Relaxed structures from a DFT study of an adlayer of TiCp on N/Ti-terminated TiN(100)

They can include metastable forms and reference structures, such as a clean host or a free molecule. Learned potentials proposed many of the starting structures, and made any amorphous part.

A slab (C25H25N48Ti53, net moment 0.7 μB), relaxed in rev-vdW-DF2 with the first 48 atoms held:
151
Lattice="10.7848 0 0 -4.148 9.9552 0 0 0 27.5" pbc="T T F"
N 0.01 0 6
Ti 2.084 0.415 6
N 4.158 0.83 6
Ti 6.232 1.244 6
N 8.306 1.659 6
Ti -0.405 2.074 6
N 1.669 2.489 6
Ti 3.743 2.904 6
N 5.817 3.318 6
Ti 7.891 3.733 6
N -0.82 4.148 6
Ti 1.254 4.563 6
N 3.328 4.978 6
Ti 5.402 5.392 6
N 7.476 5.807 6
Ti -1.234 6.222 6
N 0.84 6.637 6
Ti 2.914 7.052 6
N 4.988 7.466 6
Ti 7.062 7.881 6
N -1.649 8.296 6
Ti 0.425 8.711 6
N 2.499 9.126 6
Ti 4.573 9.54 6
Ti 0.01 0 8.115
N 2.084 0.415 8.115
Ti 4.158 0.83 8.115
N 6.232 1.244 8.115
Ti 8.306 1.659 8.115
N -0.405 2.074 8.115
Ti 1.669 2.489 8.115
N 3.743 2.904 8.115
Ti 5.817 3.318 8.115
N 7.891 3.733 8.115
Ti -0.82 4.148 8.115
N 1.254 4.563 8.115
Ti 3.328 4.978 8.115
N 5.402 5.392 8.115
Ti 7.476 5.807 8.115
N -1.234 6.222 8.115
Ti 0.84 6.637 8.115
N 2.914 7.052 8.115
Ti 4.988 7.466 8.115
N 7.062 7.881 8.115
Ti -1.649 8.296 8.115
N 0.425 8.711 8.115
Ti 2.499 9.126 8.115
N 4.573 9.54 8.115
N 0.005 0.001 10.236
N 4.156 0.833 10.242
Ti 6.227 1.243 10.204
N 8.302 1.651 10.246
Ti -0.403 2.067 10.218
N 1.665 2.491 10.24
N 5.81 3.313 10.24
Ti 7.895 3.723 10.217
N -0.816 4.147 10.23
N 3.319 4.97 10.25
Ti 5.39 5.394 10.192
N 7.482 5.808 10.228
Ti -1.221 6.22 10.203
Ti 2.922 7.044 10.22
N 4.992 7.476 10.244
N -1.645 8.294 10.234
Ti 0.429 8.719 10.208
N 2.51 9.124 10.249
Ti 2.074 0.417 10.288
Ti 3.727 2.902 10.263
Ti 1.262 4.555 10.297
N 0.849 6.634 10.255
Ti 7.061 7.904 10.285
Ti 4.582 9.536 10.294
Ti 7.496 5.77 12.199
Ti 10.736 0.058 12.319
Ti 4.21 0.811 12.27
N 6.22 1.25 12.3
Ti 8.284 1.684 12.26
Ti 1.598 2.495 12.298
Ti 5.824 3.322 12.262
Ti -0.859 4.139 12.267
Ti 3.362 5.006 12.331
N 5.433 5.404 12.271
N -1.224 6.221 12.336
Ti 0.864 6.663 12.267
Ti 4.965 7.43 12.289
Ti -1.561 8.244 12.266
Ti 2.493 9.113 12.288
N 2.07 0.416 12.35
N -0.43 2.084 12.353
N 3.74 2.891 12.404
N 7.872 3.737 12.377
N 1.238 4.569 12.43
N 2.931 7.048 12.373
N 7.09 7.875 12.391
N 0.448 8.696 12.391
N 4.56 9.548 12.465
Ti 2.119 0.336 14.333
H 9.056 3.974 14.257
H 6.263 4.125 14.258
H 4.24 5.933 14.293
H 1.639 9.815 14.251
Ti 7.171 8.124 14.351
H 7.364 2.071 14.475
Ti 3.435 2.796 14.484
Ti 1.423 4.507 14.485
Ti 4.753 9.237 14.572
C 4.156 4.911 14.7
C 5.309 3.993 14.779
H 6.554 5.889 14.784
H -0.953 6.49 14.847
C -0.865 4.253 14.873
C 2.533 9.905 14.875
C 7.484 1.138 15.026
C -0.544 5.586 15.289
H 0.059 8.419 15.483
H -0.196 2.261 15.657
C -0.19 3.343 15.751
C 6.629 6.379 15.758
H 4.706 7.467 15.827
C -0.676 9.136 15.842
C 3.365 4.658 15.895
C 2.815 9.047 15.973
C 3.703 0.558 16.08
H 4.682 1.022 16.091
C 5.26 3.35 16.05
C -2.04 8.849 16.139
C 8.243 0.985 16.218
C 5.763 7.463 16.184
H 2.35 8.08 16.16
H 2.663 5.397 16.297
H -2.437 7.836 16.274
H 6.01 2.659 16.428
C 0.289 5.49 16.425
C 2.458 1.141 16.507
C 1.485 0.1 16.578
H 8.92 1.721 16.64
C 4.106 3.744 16.721
C 0.494 4.111 16.715
H 8.139 5.134 16.807
C 7.385 5.919 16.841
C 3.756 9.703 16.804
H 2.306 2.147 16.88
H 0.472 0.188 16.956
H 0.685 6.331 16.995
H 1.102 3.724 17.53
C 6.042 7.595 17.601
H 3.805 3.395 17.708
H 4.154 9.318 17.733
C 7.014 6.677 17.98
H 5.585 8.302 18.287
H 7.451 6.588 18.973

A slab (C25H25N48Ti53), relaxed in rev-vdW-DF2 with the first 48 atoms held:
151
Lattice="10.7848 0 0 -4.148 9.9552 0 0 0 27.5" pbc="T T F"
N 0.01 0 6
Ti 2.084 0.415 6
N 4.158 0.83 6
Ti 6.232 1.244 6
N 8.306 1.659 6
Ti -0.405 2.074 6
N 1.669 2.489 6
Ti 3.743 2.904 6
N 5.817 3.318 6
Ti 7.891 3.733 6
N -0.82 4.148 6
Ti 1.254 4.563 6
N 3.328 4.978 6
Ti 5.402 5.392 6
N 7.476 5.807 6
Ti -1.234 6.222 6
N 0.84 6.637 6
Ti 2.914 7.052 6
N 4.988 7.466 6
Ti 7.062 7.881 6
N -1.649 8.296 6
Ti 0.425 8.711 6
N 2.499 9.126 6
Ti 4.573 9.54 6
Ti 0.01 0 8.115
N 2.084 0.415 8.115
Ti 4.158 0.83 8.115
N 6.232 1.244 8.115
Ti 8.306 1.659 8.115
N -0.405 2.074 8.115
Ti 1.669 2.489 8.115
N 3.743 2.904 8.115
Ti 5.817 3.318 8.115
N 7.891 3.733 8.115
Ti -0.82 4.148 8.115
N 1.254 4.563 8.115
Ti 3.328 4.978 8.115
N 5.402 5.392 8.115
Ti 7.476 5.807 8.115
N -1.234 6.222 8.115
Ti 0.84 6.637 8.115
N 2.914 7.052 8.115
Ti 4.988 7.466 8.115
N 7.062 7.881 8.115
Ti -1.649 8.296 8.115
N 0.425 8.711 8.115
Ti 2.499 9.126 8.115
N 4.573 9.54 8.115
N 0.014 0.008 10.241
N 4.161 0.825 10.246
Ti 6.229 1.249 10.212
N 8.311 1.66 10.246
N 1.672 2.488 10.205
Ti 7.877 3.734 10.21
N -0.827 4.147 10.229
Ti 1.255 4.567 10.213
N 3.329 4.981 10.242
N 7.466 5.801 10.247
Ti -1.234 6.223 10.214
N 0.845 6.641 10.23
Ti 7.048 7.876 10.195
N -1.646 8.298 10.232
Ti 0.437 8.708 10.21
Ti 4.579 9.53 10.219
Ti 2.088 0.423 10.283
Ti -0.392 2.081 10.283
Ti 3.748 2.904 10.283
N 5.817 3.319 10.255
Ti 5.389 5.39 10.275
Ti 2.924 7.043 10.295
N 4.978 7.457 10.251
N 2.507 9.121 10.255
Ti 1.665 2.538 12.242
Ti -0.862 4.21 12.241
Ti -1.634 8.263 12.211
Ti 4.224 0.776 12.288
Ti 8.298 1.644 12.272
Ti 5.869 3.281 12.294
N 7.88 3.733 12.334
Ti 3.262 4.977 12.299
Ti 7.48 5.813 12.285
Ti 0.809 6.625 12.27
Ti 5.021 7.501 12.332
N 7.085 7.901 12.271
N 0.431 8.709 12.343
Ti 2.516 9.147 12.264
Ti 6.627 9.921 12.276
N 2.095 0.402 12.434
N 6.254 1.224 12.392
N -0.395 2.101 12.361
N 3.732 2.899 12.368
N 1.23 4.569 12.37
N 5.401 5.372 12.414
N -1.255 6.234 12.375
N 2.904 7.052 12.429
N 4.597 9.551 12.372
H 7.882 6.786 14.234
Ti -0.1 2.304 14.314
H -0.027 6.431 14.282
H 5.79 8.438 14.283
Ti 2.06 0.612 14.427
Ti 3.704 2.803 14.374
H 7.655 1.46 14.52
Ti 5.129 5.266 14.494
Ti 3.123 6.946 14.486
H 8.229 4.086 14.696
C 5.76 7.423 14.707
C 6.954 6.564 14.762
H 0.799 8.968 14.782
C 0.846 6.729 14.877
H -1.481 7.955 14.943
C 8.497 1.902 15.064
C 8.756 3.297 15.223
C 1.2 8.07 15.241
H -3.708 9.456 15.434
H 5.811 0.913 15.548
H 1.433 4.757 15.778
C 1.491 5.842 15.798
C 5.087 1.653 15.876
C 5.016 7.144 15.923
C -1.779 8.389 15.9
C 9.359 1.193 15.955
H 6.338 3.482 16.036
C 6.965 5.923 16.038
H 9.369 0.118 16.119
C 5.347 3.036 16.059
C -2.902 9.233 16.149
C 3.735 1.389 16.24
C -1.025 3.443 16.212
H 3.329 0.389 16.423
H 7.759 5.288 16.421
H 4.311 7.854 16.356
C 2.035 8 16.377
C 4.127 3.648 16.511
C 3.142 2.623 16.643
H -0.613 4.388 16.561
C -0.652 2.149 16.661
C 5.808 6.255 16.728
C 2.197 6.63 16.727
H 4.003 4.665 16.865
H 2.447 8.855 16.912
H 2.149 2.742 17.065
C -1.189 8.08 17.143
H -0.314 7.458 17.302
H 0.094 1.928 17.417
H 2.789 6.259 17.562
C -2.993 9.421 17.555
H 5.547 5.903 17.724
H 0.395 0.035 18.083
C -1.943 8.71 18.155
H -1.728 8.673 19.222

A slab (C25H25N48Ti53, net moment 0.3 μB), relaxed in rev-vdW-DF2 with the first 48 atoms held:
151
Lattice="10.7848 0 0 -4.148 9.9552 0 0 0 27.5" pbc="T T F"
N 0.01 0 6
Ti 2.084 0.415 6
N 4.158 0.83 6
Ti 6.232 1.244 6
N 8.306 1.659 6
Ti -0.405 2.074 6
N 1.669 2.489 6
Ti 3.743 2.904 6
N 5.817 3.318 6
Ti 7.891 3.733 6
N -0.82 4.148 6
Ti 1.254 4.563 6
N 3.328 4.978 6
Ti 5.402 5.392 6
N 7.476 5.807 6
Ti -1.234 6.222 6
N 0.84 6.637 6
Ti 2.914 7.052 6
N 4.988 7.466 6
Ti 7.062 7.881 6
N -1.649 8.296 6
Ti 0.425 8.711 6
N 2.499 9.126 6
Ti 4.573 9.54 6
Ti 0.01 0 8.115
N 2.084 0.415 8.115
Ti 4.158 0.83 8.115
N 6.232 1.244 8.115
Ti 8.306 1.659 8.115
N -0.405 2.074 8.115
Ti 1.669 2.489 8.115
N 3.743 2.904 8.115
Ti 5.817 3.318 8.115
N 7.891 3.733 8.115
Ti -0.82 4.148 8.115
N 1.254 4.563 8.115
Ti 3.328 4.978 8.115
N 5.402 5.392 8.115
Ti 7.476 5.807 8.115
N -1.234 6.222 8.115
Ti 0.84 6.637 8.115
N 2.914 7.052 8.115
Ti 4.988 7.466 8.115
N 7.062 7.881 8.115
Ti -1.649 8.296 8.115
N 0.425 8.711 8.115
Ti 2.499 9.126 8.115
N 4.573 9.54 8.115
N 0.005 0.004 10.227
N 4.158 0.828 10.246
Ti 6.229 1.25 10.214
N 8.301 1.651 10.23
Ti -0.406 2.067 10.216
N 1.667 2.493 10.249
N 5.809 3.309 10.243
Ti 7.886 3.713 10.215
N -0.817 4.148 10.242
Ti 5.383 5.38 10.191
N 7.479 5.808 10.226
Ti -1.218 6.227 10.195
N 0.847 6.627 10.25
Ti 2.91 7.034 10.221
N 4.987 7.476 10.237
N -1.652 8.297 10.236
Ti 0.416 8.707 10.209
Ti 2.077 0.423 10.293
Ti 3.734 2.899 10.277
Ti 1.272 4.554 10.298
N 3.318 4.966 10.257
Ti 7.059 7.909 10.274
N 2.502 9.12 10.256
Ti 4.58 9.547 10.288
Ti 7.486 5.78 12.191
Ti 10.75 0.058 12.289
Ti 4.214 0.775 12.286
N 6.224 1.227 12.335
Ti 8.292 1.687 12.267
Ti 1.587 2.503 12.323
Ti 5.834 3.31 12.282
Ti -0.855 4.15 12.26
Ti 3.362 5.003 12.344
N 5.424 5.407 12.267
N -1.247 6.221 12.293
Ti 0.847 6.643 12.284
Ti 4.962 7.429 12.264
Ti -1.599 8.254 12.26
Ti 2.478 9.098 12.267
N 2.066 0.423 12.366
N -0.431 2.084 12.353
N 3.751 2.872 12.393
N 7.884 3.753 12.373
N 2.927 7.038 12.382
N 7.066 7.882 12.399
N 0.443 8.689 12.398
N 4.549 9.54 12.422
N 1.242 4.559 12.46
H 7.986 2.484 14.205
H 6.29 4.283 14.185
H 4.171 5.87 14.34
H -0.207 7.054 14.267
Ti 2.1 0.365 14.367
Ti 3.562 2.73 14.447
H -1.668 4.761 14.449
Ti 7.058 8.21 14.367
Ti 4.689 9.32 14.495
Ti 1.532 4.452 14.556
C 5.37 3.993 14.703
C 4.152 4.846 14.733
H 6.059 0.689 14.818
C 8.124 1.569 14.796
H 6.645 6.07 14.863
C 0.028 6.2 14.904
C -0.756 4.995 15.005
C 7.062 0.709 15.24
H 4.333 7.384 15.428
H 0.431 8.891 15.385
H -0.567 1.828 15.547
C 9.24 1.375 15.671
C 6.414 6.588 15.81
H -1.841 7.491 15.79
C -0.501 9.274 15.79
C -1.724 8.567 15.905
C 5.438 3.303 15.957
C 3.474 4.508 15.979
C 0.886 6.259 16.032
C 5.277 7.486 16.016
C -0.35 4.335 16.199
C 3.449 0.634 16.282
H 6.251 2.65 16.264
H 1.59 7.06 16.253
C 7.518 0.037 16.398
H 4.255 1.327 16.483
H 2.829 5.204 16.499
C -2.704 9.46 16.457
H -0.779 3.425 16.6
C 8.85 0.464 16.668
C 2.088 0.759 16.697
C 4.307 3.598 16.704
C 0.637 5.112 16.83
H -3.692 9.172 16.81
C 6.966 6.249 17.046
H 2.797 9.267 16.973
H 1.64 1.633 17.164
H 7.86 5.642 17.194
H 9.476 0.107 17.478
C 5.15 7.562 17.458
H 4.063 3.194 17.686
H 1.141 4.849 17.758
H 4.36 8.084 17.993
C 6.181 6.855 18.06
H 6.368 6.787 19.131

A slab (C25H25N48Ti53), relaxed in rev-vdW-DF2 with the first 48 atoms held:
151
Lattice="10.7848 0 0 -4.148 9.9552 0 0 0 27.5" pbc="T T F"
N 0.01 0 6
Ti 2.084 0.415 6
N 4.158 0.83 6
Ti 6.232 1.244 6
N 8.306 1.659 6
Ti -0.405 2.074 6
N 1.669 2.489 6
Ti 3.743 2.904 6
N 5.817 3.318 6
Ti 7.891 3.733 6
N -0.82 4.148 6
Ti 1.254 4.563 6
N 3.328 4.978 6
Ti 5.402 5.392 6
N 7.476 5.807 6
Ti -1.234 6.222 6
N 0.84 6.637 6
Ti 2.914 7.052 6
N 4.988 7.466 6
Ti 7.062 7.881 6
N -1.649 8.296 6
Ti 0.425 8.711 6
N 2.499 9.126 6
Ti 4.573 9.54 6
Ti 0.01 0 8.115
N 2.084 0.415 8.115
Ti 4.158 0.83 8.115
N 6.232 1.244 8.115
Ti 8.306 1.659 8.115
N -0.405 2.074 8.115
Ti 1.669 2.489 8.115
N 3.743 2.904 8.115
Ti 5.817 3.318 8.115
N 7.891 3.733 8.115
Ti -0.82 4.148 8.115
N 1.254 4.563 8.115
Ti 3.328 4.978 8.115
N 5.402 5.392 8.115
Ti 7.476 5.807 8.115
N -1.234 6.222 8.115
Ti 0.84 6.637 8.115
N 2.914 7.052 8.115
Ti 4.988 7.466 8.115
N 7.062 7.881 8.115
Ti -1.649 8.296 8.115
N 0.425 8.711 8.115
Ti 2.499 9.126 8.115
N 4.573 9.54 8.115
N 0.014 0.007 10.242
N 4.161 0.823 10.245
Ti 6.229 1.248 10.212
N 8.311 1.659 10.245
N 1.672 2.487 10.205
Ti 7.877 3.732 10.21
N -0.828 4.146 10.229
Ti 1.255 4.566 10.213
N 3.329 4.979 10.241
N 7.466 5.8 10.246
Ti -1.234 6.222 10.214
N 0.845 6.64 10.23
Ti 7.048 7.874 10.196
N -1.646 8.296 10.232
Ti 0.436 8.707 10.21
Ti 4.579 9.529 10.219
Ti 2.088 0.421 10.283
Ti -0.392 2.08 10.283
Ti 3.748 2.903 10.283
N 5.817 3.318 10.255
Ti 5.389 5.389 10.274
Ti 2.924 7.041 10.295
N 4.978 7.456 10.251
N 2.507 9.12 10.255
Ti 1.665 2.536 12.241
Ti -0.863 4.208 12.24
Ti -1.635 8.26 12.211
Ti 4.224 0.774 12.288
Ti 8.298 1.643 12.272
Ti 5.868 3.28 12.294
N 7.88 3.731 12.334
Ti 3.262 4.973 12.299
Ti 7.478 5.811 12.284
Ti 0.809 6.622 12.27
Ti 5.021 7.498 12.332
N 7.085 7.898 12.273
N 0.431 8.707 12.343
Ti 2.516 9.145 12.264
Ti 6.626 9.918 12.276
N 2.094 0.399 12.433
N 6.254 1.222 12.392
N -0.395 2.099 12.361
N 3.732 2.895 12.368
N 1.229 4.566 12.369
N 5.4 5.369 12.414
N -1.255 6.231 12.375
N 2.903 7.05 12.429
N 4.596 9.549 12.374
H 7.882 6.76 14.242
Ti -0.099 2.3 14.313
H -0.024 6.409 14.283
H 5.795 8.426 14.28
Ti 2.06 0.608 14.425
Ti 3.707 2.793 14.374
H 7.648 1.476 14.509
Ti 5.121 5.259 14.494
Ti 3.12 6.945 14.485
H 8.244 4.096 14.703
C 5.762 7.414 14.71
C 6.951 6.549 14.769
H 0.788 8.951 14.784
C 0.846 6.712 14.878
H -1.491 7.956 14.914
C 8.495 1.907 15.055
C 8.764 3.3 15.224
C 1.193 8.055 15.244
H -3.711 9.465 15.425
H 5.82 0.901 15.538
H 1.445 4.742 15.778
C 1.497 5.828 15.798
C 9.349 1.185 15.943
C 5.093 1.637 15.87
C 5.013 7.141 15.923
C -1.791 8.376 15.878
H 6.335 3.471 16.042
C 6.953 5.909 16.046
H 9.351 0.109 16.098
C 5.347 3.02 16.062
C -2.908 9.224 16.137
C 3.742 1.365 16.231
C -1.019 3.43 16.218
H 3.34 0.361 16.407
H 7.742 5.269 16.432
H 4.306 7.853 16.351
C 2.027 7.989 16.379
C 4.124 3.624 16.518
C 3.143 2.593 16.642
H -0.601 4.37 16.575
C -0.657 2.13 16.658
C 5.795 6.248 16.731
C 2.198 6.619 16.729
H 3.995 4.638 16.877
H 2.435 8.845 16.916
H 2.15 2.704 17.066
C -1.208 8.04 17.117
H -0.338 7.407 17.268
H 0.085 1.897 17.414
C -3.002 9.388 17.546
H 2.792 6.251 17.563
H 5.528 5.898 17.727
H 0.389 0 18.081
C -1.961 8.659 18.137
H -1.749 8.6 19.204

A slab (C30H30N48Ti54), relaxed in rev-vdW-DF2 with the first 48 atoms held:
162
Lattice="10.7848 0 0 -4.148 9.9552 0 0 0 27.5" pbc="T T F"
N 0.01 0 6
Ti 2.084 0.415 6
N 4.158 0.83 6
Ti 6.232 1.244 6
N 8.306 1.659 6
Ti -0.405 2.074 6
N 1.669 2.489 6
Ti 3.743 2.904 6
N 5.817 3.318 6
Ti 7.891 3.733 6
N -0.82 4.148 6
Ti 1.254 4.563 6
N 3.328 4.978 6
Ti 5.402 5.392 6
N 7.476 5.807 6
Ti -1.234 6.222 6
N 0.84 6.637 6
Ti 2.914 7.052 6
N 4.988 7.466 6
Ti 7.062 7.881 6
N -1.649 8.296 6
Ti 0.425 8.711 6
N 2.499 9.126 6
Ti 4.573 9.54 6
Ti 0.01 0 8.115
N 2.084 0.415 8.115
Ti 4.158 0.83 8.115
N 6.232 1.244 8.115
Ti 8.306 1.659 8.115
N -0.405 2.074 8.115
Ti 1.669 2.489 8.115
N 3.743 2.904 8.115
Ti 5.817 3.318 8.115
N 7.891 3.733 8.115
Ti -0.82 4.148 8.115
N 1.254 4.563 8.115
Ti 3.328 4.978 8.115
N 5.402 5.392 8.115
Ti 7.476 5.807 8.115
N -1.234 6.222 8.115
Ti 0.84 6.637 8.115
N 2.914 7.052 8.115
Ti 4.988 7.466 8.115
N 7.062 7.881 8.115
Ti -1.649 8.296 8.115
N 0.425 8.711 8.115
Ti 2.499 9.126 8.115
N 4.573 9.54 8.115
Ti 2.086 0.426 10.194
N 4.16 0.842 10.239
Ti 6.231 1.253 10.205
N 8.304 1.664 10.244
N 1.674 2.491 10.237
N -0.818 4.152 10.213
Ti 5.404 5.379 10.226
N 7.485 5.796 10.249
N 4.984 7.455 10.217
Ti 7.071 7.853 10.173
N -1.642 8.292 10.227
Ti 0.434 8.709 10.209
N 2.495 9.121 10.228
Ti 4.555 9.538 10.206
N -4.14 9.951 10.212
Ti -0.406 2.084 10.264
Ti 3.732 2.92 10.34
N 5.814 3.316 10.281
Ti 7.91 3.736 10.304
Ti 1.255 4.567 10.271
N 3.328 4.973 10.273
Ti -1.219 6.218 10.285
N 0.844 6.64 10.251
Ti 2.912 7.038 10.284
Ti 5.049 7.462 12.214
Ti -1.651 8.341 12.229
Ti 2.469 9.195 12.249
Ti 6.636 9.888 12.195
N 2.072 0.381 12.309
Ti 4.16 0.796 12.272
Ti 8.289 1.578 12.298
N -0.399 2.031 12.344
Ti 1.695 2.406 12.284
Ti 5.817 3.31 12.285
Ti -0.836 4.155 12.275
N 1.246 4.563 12.337
Ti 7.45 5.847 12.321
Ti 0.869 6.721 12.335
N 7.055 7.891 12.281
N 0.423 8.741 12.323
N 4.57 9.521 12.347
N 6.237 1.244 12.392
Ti 3.364 4.985 12.384
N 5.427 5.385 12.37
N -1.214 6.266 12.39
N 2.956 7.096 12.382
N 7.895 3.727 12.496
N 3.736 2.891 12.558
H -0.325 9.639 14.173
Ti -0.435 2.045 14.31
Ti 0.976 4.38 14.329
Ti -1.142 6.229 14.447
H 6.497 6.281 14.36
Ti 3.331 7.58 14.385
H -3.024 8.66 14.361
Ti 8.434 3.769 14.479
H 1.488 7.571 14.468
H 6.59 2.257 14.564
H 3.858 5.836 14.595
Ti 3.459 2.811 14.685
H 5.275 4.689 14.738
C 2.754 5.47 14.739
C 1.53 6.415 14.739
H 5.755 9.097 14.742
H 1.355 0.593 14.76
C 7.468 6.479 14.835
C 3.574 0.48 14.883
H 7.623 0.524 15.039
C -2.741 7.802 14.959
C 2.264 0.891 15.279
C 6.465 2.923 15.433
C 4.918 8.809 15.371
C 5.467 3.968 15.541
C 3.692 9.521 15.502
H 10.411 0.553 15.92
H 5.535 0.771 15.866
C 4.472 0.936 15.874
H 0.034 3.248 15.869
C 2.546 4.589 15.901
C 7.994 5.704 15.95
C 0.75 6.046 15.922
C 4.861 7.65 16.184
C -1.985 7.85 16.161
H 7.613 4.75 16.324
H 5.657 6.929 16.326
C -0.866 2.748 16.38
H 3.347 4.021 16.398
H 0.085 6.762 16.401
C 2.87 8.776 16.391
C 2.373 1.591 16.499
H -1.437 8.712 16.533
C 10.069 1.319 16.623
C 1.41 5.005 16.621
C 6.882 2.582 16.735
H 1.855 9.012 16.699
C -2.059 6.593 16.777
C 3.591 7.637 16.813
C 3.741 1.629 16.86
C 5.428 4.324 16.929
H 7.527 1.748 16.998
H 1.554 2.016 17.073
H 4.87 5.154 17.356
H 1.052 4.543 17.539
H 3.203 6.855 17.463
C 6.26 3.465 17.644
H 4.162 2.114 17.735
C -1.162 3.311 17.682
H -1.56 6.323 17.706
C 9.778 1.04 17.943
H -1.316 4.364 17.888
H 9.756 0.048 18.392
C 9.511 2.283 18.602
H 6.426 3.481 18.72
H 9.227 2.395 19.648

A slab (C30H30N48Ti54, net moment 0.3 μB), relaxed in rev-vdW-DF2 with the first 48 atoms held:
162
Lattice="10.7848 0 0 -4.148 9.9552 0 0 0 27.5" pbc="T T F"
N 0.01 0 6
Ti 2.084 0.415 6
N 4.158 0.83 6
Ti 6.232 1.244 6
N 8.306 1.659 6
Ti -0.405 2.074 6
N 1.669 2.489 6
Ti 3.743 2.904 6
N 5.817 3.318 6
Ti 7.891 3.733 6
N -0.82 4.148 6
Ti 1.254 4.563 6
N 3.328 4.978 6
Ti 5.402 5.392 6
N 7.476 5.807 6
Ti -1.234 6.222 6
N 0.84 6.637 6
Ti 2.914 7.052 6
N 4.988 7.466 6
Ti 7.062 7.881 6
N -1.649 8.296 6
Ti 0.425 8.711 6
N 2.499 9.126 6
Ti 4.573 9.54 6
Ti 0.01 0 8.115
N 2.084 0.415 8.115
Ti 4.158 0.83 8.115
N 6.232 1.244 8.115
Ti 8.306 1.659 8.115
N -0.405 2.074 8.115
Ti 1.669 2.489 8.115
N 3.743 2.904 8.115
Ti 5.817 3.318 8.115
N 7.891 3.733 8.115
Ti -0.82 4.148 8.115
N 1.254 4.563 8.115
Ti 3.328 4.978 8.115
N 5.402 5.392 8.115
Ti 7.476 5.807 8.115
N -1.234 6.222 8.115
Ti 0.84 6.637 8.115
N 2.914 7.052 8.115
Ti 4.988 7.466 8.115
N 7.062 7.881 8.115
Ti -1.649 8.296 8.115
N 0.425 8.711 8.115
Ti 2.499 9.126 8.115
N 4.573 9.54 8.115
Ti 6.214 1.243 10.198
N 8.302 1.661 10.225
Ti -0.384 2.079 10.186
N 1.672 2.497 10.241
N 5.813 3.315 10.247
Ti 7.902 3.747 10.208
N -0.811 4.153 10.244
Ti 5.393 5.396 10.204
N 7.479 5.806 10.239
Ti -1.236 6.215 10.222
N 0.844 6.64 10.248
N 4.991 7.467 10.223
Ti 0.425 8.722 10.206
N 2.498 9.128 10.235
N -4.139 9.946 10.225
Ti 2.082 0.422 10.282
N 4.149 0.841 10.26
Ti 3.718 2.91 10.319
Ti 1.255 4.559 10.277
N 3.321 4.975 10.264
Ti 2.928 7.052 10.296
Ti 7.058 7.864 10.289
N -1.653 8.292 10.252
Ti 4.57 9.528 10.258
Ti 8.287 1.701 12.22
N -0.421 2.063 12.225
Ti 5.851 3.319 12.236
Ti 10.768 0.032 12.252
N 2.055 0.406 12.339
Ti 4.174 0.819 12.301
Ti 1.6 2.523 12.334
Ti -0.838 4.151 12.298
Ti 3.358 4.993 12.332
N 5.415 5.367 12.284
Ti 7.507 5.751 12.273
Ti 0.815 6.678 12.253
Ti 5.012 7.415 12.269
Ti -1.624 8.249 12.287
N 0.425 8.718 12.319
Ti 2.471 9.188 12.279
N 4.586 9.568 12.344
N 6.216 1.257 12.361
N 7.884 3.714 12.378
N 1.236 4.6 12.412
N -1.221 6.229 12.386
N 2.935 7.083 12.394
N 7.056 7.835 12.442
N 3.74 2.931 12.563
H -1.172 2.825 14.118
Ti 1.958 0.455 14.338
H 7.836 4.811 14.446
H 5.165 5.254 14.433
Ti 3.063 7.322 14.389
Ti 4.696 9.482 14.352
Ti 1.29 4.731 14.542
Ti 6.888 7.809 14.511
H 0.607 9.226 14.519
Ti 3.32 2.84 14.592
C -0.335 3.274 14.645
C 0.931 2.429 14.8
H 6.076 0.664 14.923
H 0.439 1.336 14.899
H 0.692 6.97 14.927
H -1.333 7.455 14.887
C 7.298 5.546 15.049
H 8.034 2.423 15.084
C 5.885 5.733 15.085
C -0.295 9.421 15.09
C -1.378 8.494 15.213
C 7.021 0.48 15.414
C 8.075 1.417 15.484
H 2.97 5.479 15.492
C -0.537 4.013 15.856
C 1.122 6.782 15.934
C 3.631 0.569 15.964
C 1.539 3.07 15.992
H 6.513 3.328 15.957
H -1.437 4.556 16.102
H 4.386 1.324 16.218
C 2.366 6.122 16.211
C 7.824 6.204 16.201
C 5.568 6.528 16.211
C -2.262 9.058 16.216
C 3.26 9.273 16.153
C 9.093 0.881 16.327
H 4.188 4.505 16.375
H -1.922 6.272 16.506
H 2.573 8.493 16.485
H 10.007 1.386 16.626
H 2.398 2.695 16.554
H 4.582 6.801 16.562
C 2.433 0.308 16.677
C 5.796 3.031 16.712
C 0.59 3.909 16.655
H -3.15 8.63 16.659
C 4.535 9.556 16.749
C 4.469 3.553 16.809
C 6.757 6.769 16.916
C 0.617 7.26 17.166
H -0.277 7.859 17.305
H 1.985 0.939 17.439
H 5.062 8.916 17.449
H 0.764 4.43 17.594
C 2.58 6.178 17.618
C 6.013 2.168 17.789
H 6.84 7.309 17.858
H 6.91 1.583 17.977
C 3.915 3.045 18.038
H 3.422 5.74 18.147
C 1.516 6.888 18.183
H 2.947 3.304 18.468
C 4.85 2.188 18.61
H 1.41 7.138 19.238
H 4.719 1.623 19.532
